Relaxed surfaces of SiI2 (Pnma)

Miller indices refer to the conventional cell with roughly a = 7.3 Å, b = 4.2 Å, c = 14.4 Å. A slab's termination, or an adsorbate's site, needn't be the most stable one. Unless it was free, the lattice is the bulk crystal's, which may come from another functional.

A (101) slab (16 I and 8 Si atoms), relaxed in r2SCAN+rVV10:
24
Lattice="4.0943 0 0 0 16.6005 0 0 0 26.5145" pbc="T T F"
I 3.071 5.269 7.107
I 3.071 15.026 7.647
I 3.071 11.024 8.369
Si 3.071 13.27 9.351
Si 3.071 4.667 9.482
I 3.071 2.237 9.8
I 1.024 7.924 10.1
Si 1.024 5.487 10.408
Si 1.024 13.488 10.569
I 1.024 15.735 11.538
I 1.024 11.727 12.281
I 1.024 4.861 12.776
I 3.071 8.515 13.739
I 3.071 1.649 14.233
I 3.071 14.241 14.977
Si 3.071 16.488 15.945
Si 3.071 7.889 16.106
I 3.071 5.451 16.415
I 1.024 11.138 16.714
Si 1.024 8.709 17.033
Si 1.024 0.106 17.163
I 1.024 2.351 18.146
I 1.024 14.95 18.868
I 1.024 8.107 19.408

A (102) slab (24 I and 12 Si atoms), relaxed in r2SCAN+rVV10 with the first 24 atoms held:
36
Lattice="4.0943 0 0 0 20.885 0 0 0 32.8101" pbc="T T F"
I 1.024 15.744 11.696
Si 3.071 12.47 12.163
I 3.071 5.954 12.36
I 1.024 20.057 12.587
Si 1.024 13.541 12.785
I 3.071 10.268 13.252
I 3.071 2.384 14.342
Si 3.071 4.825 14.543
I 3.071 17.44 14.939
I 1.024 13.698 15.229
Si 1.024 5.428 15.625
I 1.024 7.869 15.826
I 1.024 20.871 16.916
Si 3.071 17.597 17.383
I 3.071 11.081 17.581
I 1.024 4.299 17.808
Si 1.024 18.668 18.006
I 3.071 15.394 18.472
I 3.071 7.511 19.562
Si 3.071 9.952 19.763
I 3.071 1.682 20.159
I 1.024 18.825 20.45
Si 1.024 10.555 20.846
I 1.024 12.996 21.047
I 3.071 0.787 7.129
I 3.071 18.129 9.096
Si 3.071 20.571 9.315
I 3.071 12.287 9.72
Si 1.024 0.29 10.397
I 1.024 2.727 10.597
I 1.024 5.127 22.15
Si 3.071 1.853 22.602
I 1.024 9.431 23.021
Si 1.024 2.925 23.223
I 3.071 20.535 23.688
I 1.024 3.106 25.664

A (001) slab (8 I and 4 Si atoms), relaxed in r2SCAN+rVV10:
12
Lattice="4.0943 0 0 0 7.3168 0 0 0 26.7284" pbc="T T F"
I 1.024 5.027 7.147
I 3.071 1.207 8.198
Si 1.024 4.254 9.478
Si 3.071 3.06 9.792
I 1.024 6.103 11.082
I 3.071 2.3 12.129
I 3.071 5.958 14.6
I 1.024 2.445 15.647
Si 3.071 6.718 16.936
Si 1.024 0.596 17.251
I 3.071 4.865 18.53
I 1.024 1.368 19.582
